Relaxed structures from a DFT study of anatase TiO2 with 2 W for Ti and 1 Ti vacancy in 8 formula units; lowest arrangement found, stress-free

They can include metastable forms, forms that only their symmetry keeps from distorting, and reference structures, such as a clean host or a free molecule. Many lattices were held, and may come from another functional. Learned potentials proposed many of the starting structures, and made any amorphous part.

A crystal, started in the anatase structure (Ti5W2O16), loosely relaxed in PBEsol with the lattice free:
{"group": "Cm", "cell": {"a": 7.718, "b": 7.603, "c": 9.426, "beta": 90.64}, "sites": [["O", "2a", 0.0026, 0, 0.7061], ["O", "2a", 0.0199, 0, 0.2969], ["O", "2a", 0.2377, 0, 0.0352], ["O", "2a", 0.2486, 0.5, 0.0108], ["O", "2a", 0.2611, 0, 0.4663], ["O", "2a", 0.2648, 0.5, 0.4852], ["O", "2a", 0.4943, 0, 0.3004], ["O", "2a", 0.4961, 0, 0.7024], ["O", "4b", 0, 0.2536, 0.9556], ["O", "4b", 0.0119, 0.2545, 0.5337], ["O", "4b", 0.2502, 0.2495, 0.7844], ["O", "4b", 0.2672, 0.2379, 0.2021], ["Ti", "2a", 0.0264, 0, 0.5007], ["Ti", "4b", 0.2526, 0.2644, 0.0021], ["Ti", "4b", 0.484, 0.2513, 0.7571], ["W", "2a", 0.0379, 0.5, 0.4929], ["W", "2a", 0.246, 0, 0.2424]]}

A crystal, started in the anatase structure (Ti5W2O16), relaxed in PBEsol with the lattice free:
{"group": "P2", "cell": {"a": 5.405, "b": 5.41, "c": 9.379, "beta": 91.12}, "sites": [["O", "2e", 0.0036, 0.2445, 0.2431], ["O", "2e", 0.0051, 0.7433, 0.2874], ["O", "2e", 0.2514, 0.0104, 0.4622], ["O", "2e", 0.2544, 0.5132, 0.5429], ["O", "2e", 0.2562, 0.9903, 0.0467], ["O", "2e", 0.2588, 0.5049, 0.9511], ["O", "2e", 0.4869, 0.7546, 0.7791], ["O", "2e", 0.4953, 0.2592, 0.714], ["Ti", "1b", 0, 0.7848, 0.5], ["Ti", "1c", 0.5, 0.7695, 0], ["Ti", "1d", 0.5, 0.2687, 0.5], ["Ti", "2e", 0.2671, 0.9862, 0.2373], ["W", "2e", 0.2239, 0.4772, 0.7602]]}

A crystal, started in the anatase structure (Ti5W2O16), relaxed in r2SCAN+rVV10 with the lattice free:
{"group": "P2", "cell": {"a": 5.403, "b": 5.407, "c": 9.328, "beta": 91.28}, "sites": [["O", "2e", 0.0003, 0.242, 0.7568], ["O", "2e", 0.005, 0.7414, 0.286], ["O", "2e", 0.2516, 0.0094, 0.4625], ["O", "2e", 0.2538, 0.5124, 0.5427], ["O", "2e", 0.2551, 0.9926, 0.0449], ["O", "2e", 0.2577, 0.5043, 0.9534], ["O", "2e", 0.4871, 0.7555, 0.7799], ["O", "2e", 0.4981, 0.2614, 0.7154], ["Ti", "1b", 0, 0.7832, 0.5], ["Ti", "1c", 0.5, 0.7717, 0], ["Ti", "1d", 0.5, 0.2691, 0.5], ["Ti", "2e", 0.265, 0.9876, 0.2365], ["W", "2e", 0.2246, 0.4766, 0.7621]]}

A crystal, started in the anatase structure (Ti5W2O16), relaxed in LDA with the lattice free:
{"group": "P2", "cell": {"a": 5.358, "b": 5.361, "c": 9.273, "beta": 91.19}, "sites": [["O", "2e", 0.0014, 0.2417, 0.2434], ["O", "2e", 0.0068, 0.742, 0.2862], ["O", "2e", 0.2517, 0.01, 0.4622], ["O", "2e", 0.2538, 0.5135, 0.5429], ["O", "2e", 0.2539, 0.9927, 0.0451], ["O", "2e", 0.2583, 0.5038, 0.9548], ["O", "2e", 0.4854, 0.756, 0.7801], ["O", "2e", 0.4984, 0.2605, 0.715], ["Ti", "1b", 0, 0.7791, 0.5], ["Ti", "1c", 0.5, 0.7717, 0], ["Ti", "1d", 0.5, 0.2649, 0.5], ["Ti", "2e", 0.264, 0.9888, 0.2369], ["W", "2e", 0.226, 0.4784, 0.7623]]}
